Relaxed structures from a DFT study of these cases:
- (ethylcyclopentadienyl)(pyrrolyl)ruthenium adsorbed on a full inhibitor layer of acetic acid (bound by AcOH + NH2* → C2H3O2* + NH3; 4.3 per nm²) on amorphous Si3N4 with 4.3 NH2 and 4.3 NH per nm²
- the reaction N-H* + Ru(EtCp)(NC4H4) → N-Ru(EtCp)* + pyrrole (Ru(EtCp)(NC4H4) = (ethylcyclopentadienyl)(pyrrolyl)ruthenium) at a full inhibitor layer of acetic acid (bound by AcOH + NH2* → C2H3O2* + NH3; 4.3 per nm²) on amorphous Si3N4 with 4.3 NH2 and 4.3 NH per nm²
- the reaction [C2H3O2]* + Ru(EtCp)(NC4H4) → EtCp* + [C2H3O2]Ru(NC4H4) (Ru(EtCp)(NC4H4) = (ethylcyclopentadienyl)(pyrrolyl)ruthenium) at a full inhibitor layer of acetic acid (bound by AcOH + NH2* → C2H3O2* + NH3; 4.3 per nm²) on amorphous Si3N4 with 4.3 NH2 and 4.3 NH per nm²
- (ethylcyclopentadienyl)(pyrrolyl)ruthenium adsorbed on a full inhibitor layer of acetic acid (bound by AcOH + NH2* → C2H3O2* + NH3; 4.3 per nm²), less one molecule per cell, on amorphous Si3N4 with 4.3 NH2 and 4.3 NH per nm²
- the reaction N-H* + Ru(EtCp)(NC4H4) → N-Ru(EtCp)* + pyrrole (Ru(EtCp)(NC4H4) = (ethylcyclopentadienyl)(pyrrolyl)ruthenium) at a full inhibitor layer of acetic acid (bound by AcOH + NH2* → C2H3O2* + NH3; 4.3 per nm²), less one molecule per cell, on amorphous Si3N4 with 4.3 NH2 and 4.3 NH per nm²
- the reaction [C2H3O2]* + Ru(EtCp)(NC4H4) → EtCp* + [C2H3O2]Ru(NC4H4) (Ru(EtCp)(NC4H4) = (ethylcyclopentadienyl)(pyrrolyl)ruthenium) at a full inhibitor layer of acetic acid (bound by AcOH + NH2* → C2H3O2* + NH3; 4.3 per nm²), less one molecule per cell, on amorphous Si3N4 with 4.3 NH2 and 4.3 NH per nm²

They can include metastable forms and reference structures, such as a clean host or a free molecule. Learned potentials proposed many of the starting structures, and made any amorphous part.

A slab (C17H41N41O10RuSi31), relaxed in r2SCAN+rVV10 with the first 39 atoms held:
141
Lattice="10.7284 0 0 0.5929 10.8538 0 0 0 27.5" pbc="T T F"
H 2.188 4.547 6
H 5.754 2.33 6.18
H 10.494 4.261 6.169
H 3.997 7.335 6.398
H 6.981 8.052 6.417
H 3.483 2.948 6.589
H 6.258 10.457 6.727
H 5.228 4.859 6.786
Si 1.007 4.577 6.898
H 1.956 8.568 7.009
H 10.335 1.802 7.178
N 3.734 6.919 7.282
Si 5.192 1.868 7.478
N 3.711 2.662 7.536
N 8.811 6.255 7.483
H 2.967 10.382 7.474
N 5.474 0.144 7.553
H 8.732 0.884 7.605
H 11.187 8.916 7.608
N 0.959 6.191 7.706
Si 7.428 7.49 7.714
N 8.138 0.096 7.828
Si 4.791 5.75 7.882
Si 2.231 7.385 7.867
N 10.335 8.554 8.019
N 1.193 3.546 8.275
Si 10.277 6.88 8.401
N 3.258 10.443 8.433
Si 10.619 2.415 8.501
N 6.178 6.616 8.522
Si 6.697 0.455 8.707
N 6.376 2.136 8.839
Si 2.889 3.427 8.774
Si 9.291 9.658 8.783
Si 8.696 4.95 8.914
N 7.897 8.588 8.904
N 9.094 3.269 8.985
N 3.942 4.813 9.137
N 2.371 7.853 9.543
Si 2.266 0.798 9.612
N 0.545 1.144 9.573
Si 3.476 9.263 9.64
Si 7.484 3.04 9.833
N 9.789 5.976 9.789
N 7.275 4.752 9.896
N 3.087 2.269 9.991
N 4.979 8.641 9.999
Si 6.627 8.936 10.021
Si 6.409 6.208 10.218
N 7.129 10.534 10.342
N 9.682 10.496 10.301
Si 3.929 5.081 10.834
N 3.402 10.563 10.804
Si 10.549 0.239 10.91
Si 1.989 7.075 11.113
N 6.981 7.629 11.134
N 4.997 6.29 11.222
N 2.301 5.335 11.288
Si 10.031 5.756 11.448
N 7.75 2.476 11.461
Si 8.464 10.291 11.49
Si 3.659 2.452 11.613
Si 4.742 7.952 11.638
N 4.651 3.797 11.663
N 0.979 9.689 11.711
N 10.483 4.095 11.758
N 0.403 7.04 11.753
N 4.733 1.243 12.15
N 3.059 8.012 12.132
Si 9.404 2.751 12.224
N 10.449 1.362 12.265
Si 1.407 4.221 12.296
N 9.015 8.825 12.316
Si 4.334 10.708 12.267
Si 6.424 1.682 12.492
N 2.192 2.697 12.535
N 8.731 6.033 12.528
Si 7.958 7.521 12.512
Si 10.68 8.537 12.464
H 4.902 4.111 12.6
N 5.202 9.283 12.673
N 7.308 0.274 12.845
Si 2.159 9.315 12.969
H 8.434 5.284 13.139
H 6.09 9.466 13.121
Si 1.258 1.397 13.186
N 2.314 0.019 13.3
H 7.672 0.105 13.774
O 9 3.249 13.76
O 6.235 2.636 13.867
O 1.18 4.81 13.859
O 7.238 7.779 14.006
N 0.83 8.62 13.979
O 3.338 4.865 14.483
O 6.371 5.767 14.462
O 0.655 1.716 14.712
C 2.164 4.852 14.768
C 6.803 6.826 14.849
H 4.674 8.326 14.761
O 5.417 0.871 15.002
C 5.675 2.051 14.966
C 8.739 2.813 15
O 8.545 1.663 15.3
Ru 1.984 8.633 15.496
C 4.077 8.463 15.649
H 7.734 4.495 15.738
H 9.482 4.679 15.741
H 5.444 4.026 15.773
H 3.968 10.692 15.776
C 1.334 1.731 15.871
O 2.521 1.934 15.937
C 8.673 3.977 15.944
C 5.463 2.992 16.105
C 1.606 4.893 16.158
C 3.689 9.734 16.182
H 0.778 4.196 16.251
H 1.214 5.901 16.325
H 3.624 6.385 16.293
C 6.981 7.222 16.282
H 6.705 8.265 16.432
H 8.044 7.13 16.52
C 3.497 7.443 16.458
H 4.533 2.718 16.595
H 6.282 2.835 16.811
H 10.647 0.555 16.931
H 2.377 4.658 16.887
H 6.403 6.569 16.931
H 8.679 3.647 16.98
C 0.44 1.507 17.051
H 10.394 2.271 17.084
C 2.853 9.49 17.303
C 2.721 8.078 17.478
H 10.68 7.632 17.686
H 2.376 10.24 17.912
H 1.025 1.53 17.967
H 1.976 6.341 18.455
C 1.924 7.425 18.565
C 0.465 7.874 18.619
H 11.114 8.954 18.762
H 10.668 7.387 19.441
H 2.409 7.658 19.52

A slab (C19H45N43O8RuSi31), relaxed in r2SCAN+rVV10 with the first 39 atoms held:
147
Lattice="10.7284 0 0 0.5929 10.8538 0 0 0 27.5" pbc="T T F"
H 2.188 4.547 6
H 5.754 2.33 6.18
H 10.494 4.261 6.169
H 3.997 7.335 6.398
H 6.981 8.052 6.417
H 3.483 2.948 6.589
H 6.258 10.457 6.727
H 5.228 4.859 6.786
Si 1.007 4.577 6.898
H 1.956 8.568 7.009
H 10.335 1.802 7.178
N 3.734 6.919 7.282
Si 5.192 1.868 7.478
N 3.711 2.662 7.536
N 8.811 6.255 7.483
H 2.967 10.382 7.474
N 5.474 0.144 7.553
H 8.732 0.884 7.605
H 11.187 8.916 7.608
N 0.959 6.191 7.706
Si 7.428 7.49 7.714
N 8.138 0.096 7.828
Si 4.791 5.75 7.882
Si 2.231 7.385 7.867
N 10.335 8.554 8.019
N 1.193 3.546 8.275
Si 10.277 6.88 8.401
N 3.258 10.443 8.433
Si 10.619 2.415 8.501
N 6.178 6.616 8.522
Si 6.697 0.455 8.707
N 6.376 2.136 8.839
Si 2.889 3.427 8.774
Si 9.291 9.658 8.783
Si 8.696 4.95 8.914
N 7.897 8.588 8.904
N 9.094 3.269 8.985
N 3.942 4.813 9.137
N 2.371 7.853 9.543
Si 2.258 0.796 9.616
N 0.538 1.146 9.574
Si 3.476 9.263 9.638
Si 7.49 3.033 9.839
N 9.801 5.959 9.783
N 7.272 4.741 9.887
N 3.089 2.26 9.986
N 4.973 8.641 10.026
Si 6.632 8.918 10.03
Si 6.421 6.199 10.213
N 7.105 10.528 10.338
N 9.647 10.52 10.315
Si 3.938 5.086 10.831
N 3.403 10.561 10.815
Si 10.52 0.274 10.913
Si 1.966 7.068 11.105
N 7.041 7.59 11.076
N 5.012 6.289 11.243
N 2.309 5.34 11.275
Si 10.039 5.746 11.445
N 7.751 2.464 11.471
Si 8.429 10.313 11.502
Si 3.667 2.447 11.604
N 4.666 3.787 11.634
Si 4.697 7.943 11.636
N 0.95 9.69 11.633
N 11.108 7.056 11.734
N 10.533 4.107 11.795
N 3.03 7.995 12.149
N 4.736 1.249 12.184
N 10.466 1.373 12.289
Si 9.408 2.798 12.311
Si 1.448 4.224 12.308
Si 4.354 10.705 12.27
Si 10.634 8.559 12.433
N 8.95 8.844 12.37
Si 6.438 1.704 12.488
N 2.22 2.687 12.54
N 8.72 6.01 12.493
Si 7.931 7.483 12.498
H 4.888 4.097 12.579
N 5.258 9.283 12.611
N 7.389 0.359 12.882
Si 2.122 9.354 12.864
Si 1.269 1.404 13.216
H 8.568 5.359 13.256
N 2.915 10.836 13.331
H 5.609 9.17 13.551
H 7.78 10.658 13.702
O 6.235 2.674 13.865
N 9.009 3.266 13.894
O 1.331 4.868 13.874
O 6.986 7.581 13.881
N 0.852 8.77 13.881
O 3.547 5.027 14.172
H 8.071 3.315 14.254
H 9.644 3.869 14.398
H 9.375 0.61 14.515
C 2.419 5.048 14.631
H 0.887 8.064 14.607
O 0.928 1.912 14.755
C 6.68 6.667 14.832
O 7.232 5.601 14.935
C 5.785 2.097 15.008
O 5.625 0.9 15.109
H 4.628 6.988 15.129
H 9.271 9.061 15.39
C 9.747 0.653 15.538
C 10.7 1.786 15.704
H 4.857 3.861 15.709
C 5.553 7.139 15.694
H 10.862 10.567 15.73
H 5.652 8.199 15.925
N 9.943 7.109 15.95
C 5.536 3.094 16.087
C 2.096 5.259 16.069
C 9.194 8.261 16.11
H 2.139 9.901 16.054
H 8.925 0.76 16.243
H 1.429 6.119 16.175
H 6.469 3.607 16.329
H 2.951 8.375 16.325
H 1.55 4.385 16.437
H 4.528 10.345 16.462
O 10.708 2.545 16.643
H 3.009 5.408 16.64
H 5.508 6.547 16.605
C 2.649 9.306 16.815
H 5.128 2.595 16.962
C 9.585 6.277 16.997
H 9.999 5.282 17.08
C 8.347 8.17 17.251
C 3.884 10.071 17.298
H 7.654 8.92 17.599
H 2.992 0.139 17.801
C 8.6 6.889 17.822
Ru 10.454 8.065 17.862
C 1.713 8.993 17.938
H 4.461 9.475 18.011
H 10.657 0.023 18.143
C 0.747 9.884 18.503
H 2.321 6.931 18.567
H 8.135 6.461 18.695
C 1.702 7.799 18.733
C 10.868 9.243 19.626
C 0.738 7.952 19.772
H 10.1 9.662 20.257
H 0.495 7.221 20.529

A slab (C19H45N43O8RuSi31), relaxed in r2SCAN+rVV10 with the first 39 atoms held:
147
Lattice="10.7284 0 0 0.5929 10.8538 0 0 0 27.5" pbc="T T F"
H 2.188 4.547 6
H 5.754 2.33 6.18
H 10.494 4.261 6.169
H 3.997 7.335 6.398
H 6.981 8.052 6.417
H 3.483 2.948 6.589
H 6.258 10.457 6.727
H 5.228 4.859 6.786
Si 1.007 4.577 6.898
H 1.956 8.568 7.009
H 10.335 1.802 7.178
N 3.734 6.919 7.282
Si 5.192 1.868 7.478
N 3.711 2.662 7.536
N 8.811 6.255 7.483
H 2.967 10.382 7.474
N 5.474 0.144 7.553
H 8.732 0.884 7.605
H 11.187 8.916 7.608
N 0.959 6.191 7.706
Si 7.428 7.49 7.714
N 8.138 0.096 7.828
Si 4.791 5.75 7.882
Si 2.231 7.385 7.867
N 10.335 8.554 8.019
N 1.193 3.546 8.275
Si 10.277 6.88 8.401
N 3.258 10.443 8.433
Si 10.619 2.415 8.501
N 6.178 6.616 8.522
Si 6.697 0.455 8.707
N 6.376 2.136 8.839
Si 2.889 3.427 8.774
Si 9.291 9.658 8.783
Si 8.696 4.95 8.914
N 7.897 8.588 8.904
N 9.094 3.269 8.985
N 3.942 4.813 9.137
N 2.371 7.853 9.543
Si 2.258 0.796 9.615
N 0.539 1.141 9.566
Si 3.476 9.262 9.636
Si 7.489 3.034 9.844
N 9.8 5.96 9.788
N 7.272 4.742 9.888
N 3.085 2.263 9.991
N 4.972 8.64 10.02
Si 6.631 8.918 10.028
Si 6.419 6.199 10.211
N 7.104 10.528 10.337
N 9.645 10.516 10.311
Si 3.936 5.092 10.83
N 3.404 10.562 10.813
Si 10.519 0.267 10.902
Si 1.965 7.075 11.106
N 7.041 7.587 11.071
N 5.01 6.295 11.24
N 2.307 5.347 11.27
N 7.744 2.478 11.481
Si 10.041 5.744 11.453
Si 8.429 10.3 11.5
Si 3.673 2.457 11.604
N 4.667 3.799 11.642
Si 4.696 7.947 11.634
N 0.955 9.679 11.612
N 11.111 7.056 11.747
N 10.531 4.102 11.802
N 3.029 8.004 12.149
N 4.74 1.257 12.18
N 10.475 1.368 12.271
Si 9.401 2.778 12.329
Si 1.445 4.238 12.307
Si 4.364 10.711 12.26
Si 10.636 8.563 12.439
N 8.953 8.83 12.362
Si 6.443 1.692 12.5
N 8.733 6.012 12.519
Si 7.926 7.477 12.496
N 2.228 2.705 12.55
H 4.886 4.115 12.586
N 5.256 9.289 12.603
N 7.381 0.337 12.87
Si 2.125 9.373 12.851
Si 1.268 1.407 13.181
H 8.563 5.324 13.247
N 2.923 10.852 13.323
H 5.688 9.206 13.511
H 7.896 10.682 13.737
O 6.244 2.617 13.907
N 8.954 3.195 13.907
O 1.347 4.921 13.861
O 6.965 7.597 13.866
N 0.85 8.828 13.878
H 8.013 3.409 14.186
O 3.56 5.165 14.156
H 9.644 3.37 14.623
C 2.424 5.273 14.578
O 0.735 1.856 14.687
O 6.9 5.523 14.743
C 6.514 6.664 14.738
H 0.903 8.298 14.737
H 3.26 2.84 15.012
H 9.381 9.541 15.047
O 5.66 0.813 15.12
C 5.961 1.985 15.07
H 4.601 7.494 15.101
H 9.052 7.146 15.401
C 5.498 7.241 15.672
H 7.757 9.358 15.691
H 3.12 1.273 15.766
C 1.316 2.444 15.755
H 9.336 1.109 15.871
C 2.802 2.312 15.853
C 2.085 5.798 15.933
H 2.128 6.891 15.927
C 8.82 9.245 15.937
H 2.456 10.433 15.885
H 5.577 3.825 16.072
H 5.874 8.161 16.124
H 1.09 5.491 16.244
C 6.094 2.883 16.255
C 9.138 7.792 16.277
H 7.15 3.13 16.387
H 5.235 6.515 16.436
O 0.627 3.042 16.543
H 2.829 5.452 16.649
H 10.16 7.716 16.651
C 9.113 0.662 16.83
H 3.15 2.744 16.788
C 2.277 10.074 16.888
H 8.468 7.395 17.044
C 9.164 10.205 17.027
H 5.731 2.374 17.144
N 1.739 8.813 17.076
Ru 11.133 10.311 17.938
C 9.341 1.253 18.11
C 2.561 10.697 18.138
H 2.399 0.819 18.293
H 9.77 2.227 18.282
C 1.663 8.631 18.447
C 9.048 9.995 18.44
H 1.299 7.701 18.857
H 8.676 9.102 18.919
C 8.932 0.312 19.107
C 2.165 9.767 19.141
H 8.981 0.458 20.175
H 2.24 9.89 20.21

A slab (C8H32N42O8Si31), relaxed in r2SCAN+rVV10 with the first 39 atoms held:
121
Lattice="10.7284 0 0 0.5929 10.8538 0 0 0 25" pbc="T T F"
H 2.188 4.547 6
H 5.754 2.33 6.18
H 10.494 4.261 6.169
H 3.997 7.335 6.398
H 6.981 8.052 6.418
H 3.483 2.948 6.589
H 6.258 10.457 6.727
H 5.228 4.859 6.786
Si 1.007 4.577 6.898
H 1.956 8.568 7.009
H 10.335 1.802 7.179
N 3.734 6.919 7.282
Si 5.192 1.868 7.478
N 3.711 2.662 7.536
N 8.811 6.255 7.483
H 2.967 10.382 7.474
N 5.474 0.144 7.553
H 8.732 0.884 7.606
H 11.187 8.916 7.608
N 0.959 6.191 7.706
Si 7.428 7.49 7.714
N 8.138 0.096 7.828
Si 4.791 5.75 7.882
Si 2.231 7.385 7.867
N 10.335 8.554 8.019
N 1.193 3.546 8.275
Si 10.277 6.88 8.401
N 3.258 10.443 8.433
Si 10.619 2.415 8.501
N 6.178 6.616 8.522
Si 6.697 0.455 8.707
N 6.376 2.136 8.839
Si 2.889 3.427 8.774
Si 9.291 9.658 8.783
Si 8.696 4.95 8.914
N 7.897 8.588 8.904
N 9.094 3.269 8.985
N 3.942 4.813 9.137
N 2.371 7.853 9.543
Si 2.258 0.795 9.617
N 0.538 1.146 9.573
Si 3.478 9.263 9.638
Si 7.491 3.031 9.84
N 9.798 5.96 9.781
N 7.273 4.741 9.89
N 3.09 2.26 9.987
N 4.976 8.642 10.026
Si 6.636 8.919 10.034
Si 6.422 6.199 10.214
N 7.107 10.529 10.34
N 9.648 10.52 10.315
Si 3.938 5.087 10.83
N 3.403 10.56 10.815
Si 10.519 0.278 10.913
Si 1.969 7.066 11.102
N 7.04 7.59 11.083
N 5.012 6.29 11.241
N 2.31 5.339 11.279
Si 10.037 5.744 11.441
N 7.752 2.46 11.468
Si 8.431 10.317 11.506
Si 3.665 2.449 11.605
N 4.662 3.791 11.639
Si 4.701 7.944 11.636
N 0.946 9.694 11.641
N 11.109 7.054 11.726
N 10.527 4.102 11.78
N 3.032 7.995 12.142
N 4.735 1.252 12.182
N 10.468 1.372 12.288
Si 9.406 2.794 12.31
Si 1.439 4.223 12.303
Si 4.354 10.707 12.272
Si 10.637 8.554 12.428
N 8.956 8.844 12.369
Si 6.436 1.707 12.492
N 2.219 2.693 12.54
N 8.73 6.014 12.503
Si 7.934 7.486 12.505
H 4.89 4.096 12.583
N 5.259 9.283 12.612
N 7.385 0.36 12.888
Si 2.13 9.354 12.853
Si 1.27 1.408 13.219
H 8.596 5.348 13.26
N 2.912 10.836 13.329
H 5.592 9.165 13.558
H 7.792 10.66 13.712
O 6.239 2.7 13.85
N 9.001 3.281 13.88
O 1.275 4.887 13.857
O 6.988 7.577 13.889
N 0.872 8.734 13.877
H 8.084 3.24 14.288
O 3.469 5.055 14.287
H 9.666 3.781 14.451
H 1.005 7.974 14.531
H 9.326 0.593 14.696
O 0.927 1.947 14.74
C 2.316 5.094 14.672
C 6.844 6.739 14.946
C 5.781 2.143 15.007
O 5.582 0.956 15.111
O 7.556 5.787 15.142
H 4.771 6.854 15.276
H 11.113 10.498 15.547
C 9.9 0.539 15.624
C 10.753 1.755 15.738
H 4.854 3.894 15.737
C 5.686 7.139 15.804
H 5.669 8.218 15.962
C 5.587 3.16 16.079
C 1.892 5.341 16.082
H 1.073 6.06 16.121
H 6.518 3.707 16.243
H 9.232 0.477 16.479
H 1.491 4.402 16.478
O 10.712 2.554 16.637
H 2.733 5.677 16.684
H 5.727 6.611 16.753
H 5.256 2.676 16.993

A slab (C8H32N42O8Si31), relaxed in r2SCAN+rVV10 with the first 39 atoms held:
121
Lattice="10.7284 0 0 0.5929 10.8538 0 0 0 25" pbc="T T F"
H 2.188 4.547 6
H 5.754 2.33 6.18
H 10.494 4.261 6.169
H 3.997 7.335 6.398
H 6.981 8.052 6.418
H 3.483 2.948 6.589
H 6.258 10.457 6.727
H 5.228 4.859 6.786
Si 1.007 4.577 6.898
H 1.956 8.568 7.009
H 10.335 1.802 7.179
N 3.734 6.919 7.282
Si 5.192 1.868 7.478
N 3.711 2.662 7.536
N 8.811 6.255 7.483
H 2.967 10.382 7.474
N 5.474 0.144 7.553
H 8.732 0.884 7.606
H 11.187 8.916 7.608
N 0.959 6.191 7.706
Si 7.428 7.49 7.714
N 8.138 0.096 7.828
Si 4.791 5.75 7.882
Si 2.231 7.385 7.867
N 10.335 8.554 8.019
N 1.193 3.546 8.275
Si 10.277 6.88 8.401
N 3.258 10.443 8.433
Si 10.619 2.415 8.501
N 6.178 6.616 8.522
Si 6.697 0.455 8.707
N 6.376 2.136 8.839
Si 2.889 3.427 8.774
Si 9.291 9.658 8.783
Si 8.696 4.95 8.914
N 7.897 8.588 8.904
N 9.094 3.269 8.985
N 3.942 4.813 9.137
N 2.371 7.853 9.543
Si 2.258 0.796 9.614
N 0.538 1.141 9.565
Si 3.479 9.261 9.636
Si 7.492 3.033 9.837
N 9.803 5.958 9.784
N 7.27 4.74 9.884
N 3.079 2.265 9.994
N 4.977 8.645 10.03
Si 6.637 8.917 10.035
Si 6.42 6.199 10.213
N 7.107 10.529 10.343
N 9.645 10.519 10.315
Si 3.931 5.092 10.828
N 3.406 10.561 10.809
Si 10.521 0.27 10.903
Si 1.961 7.074 11.107
N 7.041 7.587 11.08
N 5.007 6.292 11.232
N 2.302 5.344 11.276
Si 10.034 5.75 11.449
N 7.757 2.467 11.467
Si 8.429 10.317 11.511
Si 3.663 2.455 11.61
N 4.655 3.799 11.642
Si 4.699 7.94 11.639
N 0.953 9.688 11.627
N 11.103 7.062 11.744
N 10.527 4.11 11.812
N 3.03 7.997 12.148
N 4.742 1.256 12.168
N 10.476 1.371 12.272
Si 9.413 2.786 12.307
Si 1.445 4.235 12.322
Si 4.37 10.706 12.252
Si 10.632 8.569 12.444
N 8.95 8.846 12.372
Si 6.439 1.714 12.487
N 8.709 5.998 12.493
Si 7.931 7.482 12.502
N 2.222 2.7 12.564
H 4.886 4.114 12.581
N 5.27 9.282 12.609
N 7.391 0.372 12.889
Si 2.131 9.362 12.852
Si 1.269 1.392 13.194
H 8.615 5.314 13.242
N 2.936 10.839 13.313
H 5.538 9.15 13.575
H 7.837 10.68 13.726
O 6.236 2.706 13.844
N 9.007 3.306 13.89
O 1.315 4.95 13.855
O 6.93 7.498 13.856
N 0.859 8.8 13.885
O 3.516 5.208 14.212
H 8.342 2.778 14.431
H 9.817 3.525 14.459
C 2.366 5.352 14.577
H 0.929 8.113 14.619
O 0.804 1.754 14.739
C 5.696 2.192 14.977
O 5.448 1.014 15.103
C 7.349 7.206 15.11
O 8.511 7.046 15.39
H 4.742 3.958 15.63
H 5.411 6.495 15.645
C 1.604 1.834 15.841
C 1.987 6.004 15.872
H 0.917 6.19 15.939
H 2.616 0.009 15.984
C 5.472 3.241 16.013
H 2.555 6.928 15.986
C 6.196 7.13 16.062
O 2.056 2.887 16.205
H 6.401 3.788 16.189
H 5.773 8.132 16.182
C 1.821 0.524 16.529
H 1.523 10.754 16.47
H 2.278 5.328 16.678
H 5.107 2.79 16.931
H 6.53 6.764 17.028
H 2.135 0.689 17.556

A slab (C19H45N43O8RuSi31), relaxed in r2SCAN+rVV10 with the first 39 atoms held:
147
Lattice="10.7284 0 0 0.5929 10.8538 0 0 0 27.5" pbc="T T F"
H 2.188 4.547 6
H 5.754 2.33 6.18
H 10.494 4.261 6.169
H 3.997 7.335 6.398
H 6.981 8.052 6.417
H 3.483 2.948 6.589
H 6.258 10.457 6.727
H 5.228 4.859 6.786
Si 1.007 4.577 6.898
H 1.956 8.568 7.009
H 10.335 1.802 7.178
N 3.734 6.919 7.282
Si 5.192 1.868 7.478
N 3.711 2.662 7.536
N 8.811 6.255 7.483
H 2.967 10.382 7.474
N 5.474 0.144 7.553
H 8.732 0.884 7.605
H 11.187 8.916 7.608
N 0.959 6.191 7.706
Si 7.428 7.49 7.714
N 8.138 0.096 7.828
Si 4.791 5.75 7.882
Si 2.231 7.385 7.867
N 10.335 8.554 8.019
N 1.193 3.546 8.275
Si 10.277 6.88 8.401
N 3.258 10.443 8.433
Si 10.619 2.415 8.501
N 6.178 6.616 8.522
Si 6.697 0.455 8.707
N 6.376 2.136 8.839
Si 2.889 3.427 8.774
Si 9.291 9.658 8.783
Si 8.696 4.95 8.914
N 7.897 8.588 8.904
N 9.094 3.269 8.985
N 3.942 4.813 9.137
N 2.371 7.853 9.543
Si 2.255 0.79 9.614
N 0.536 1.147 9.568
Si 3.476 9.259 9.634
Si 7.491 3.039 9.85
N 9.819 5.94 9.794
N 7.274 4.755 9.887
N 3.066 2.263 9.989
N 4.972 8.633 9.994
Si 6.62 8.943 10.004
Si 6.406 6.205 10.213
N 7.095 10.537 10.318
N 9.629 10.54 10.309
Si 3.938 5.075 10.828
N 3.393 10.55 10.809
Si 10.511 0.261 10.884
Si 1.992 7.069 11.103
N 6.955 7.635 11.119
N 5.002 6.28 11.236
N 2.307 5.33 11.274
N 7.781 2.524 11.494
Si 10.054 5.746 11.465
Si 8.407 10.352 11.534
Si 3.676 2.446 11.59
N 4.68 3.777 11.608
Si 4.763 7.949 11.635
N 0.964 9.681 11.587
N 0.409 7.043 11.754
N 10.516 4.127 11.969
N 4.731 1.232 12.117
N 3.062 8.006 12.135
N 10.49 1.354 12.283
Si 9.42 2.741 12.318
N 8.989 8.827 12.284
Si 4.358 10.7 12.259
Si 1.482 4.257 12.378
Si 10.651 8.567 12.396
Si 6.433 1.627 12.487
H 4.932 4.077 12.548
N 8.72 6.037 12.487
Si 7.951 7.522 12.475
N 2.233 2.711 12.563
N 5.201 9.271 12.69
Si 2.143 9.365 12.814
N 7.307 0.285 12.903
H 6.11 9.477 13.09
Si 1.292 1.398 13.165
H 8.436 5.39 13.208
N 2.915 10.848 13.299
O 6.176 2.618 13.854
O 1.527 5.05 13.89
O 7.105 7.654 13.919
N 0.86 8.816 13.853
N 8.93 2.788 14.034
O 3.773 5.131 14.049
H 8.377 1.928 14.099
H 8.241 3.523 14.193
C 2.676 5.455 14.447
H 8.171 10.845 14.532
H 0.952 8.109 14.566
O 7.087 5.56 14.743
O 0.902 1.724 14.779
C 6.78 6.73 14.828
O 5.059 0.988 14.949
C 5.55 2.095 14.936
H 9.991 0.124 15.048
H 2.951 7.345 15.33
H 10.075 5.476 15.427
N 7.936 0.012 15.532
C 2.509 6.388 15.614
H 5.305 8.045 15.619
C 1.94 1.637 15.725
C 9.26 0.259 15.829
H 5.438 4.029 15.824
O 2.667 2.57 15.906
H 1.473 6.526 15.912
Ru 9.942 2.696 15.995
C 6.041 7.327 15.982
C 5.619 2.997 16.12
H 1.861 10.478 16.136
H 3.62 10.763 16.087
C 10.046 4.782 16.255
C 2.063 0.314 16.405
H 6.643 2.927 16.497
H 3.083 6.004 16.458
H 1.469 4.263 16.576
H 5.576 6.546 16.577
H 6.76 7.879 16.594
H 6.783 10.458 16.643
H 7.857 4.553 16.673
C 7.851 10.609 16.669
H 4.919 2.664 16.878
C 0.442 4.159 16.877
C 8.871 4.271 16.909
C 9.405 0.109 17.216
H 2.102 0.469 17.485
C 8.729 10.659 17.741
H 10.332 0.165 17.762
C 10.71 3.294 17.92
C 9.279 3.361 17.938
H 7.495 2.328 18.488
H 0.6 2.715 18.592
H 8.469 10.516 18.778
C 8.378 2.761 18.964
H 8.892 1.939 19.464
H 7.407 4.629 19.503
C 7.952 3.817 19.988
H 8.821 4.252 20.486
H 7.305 3.379 20.749
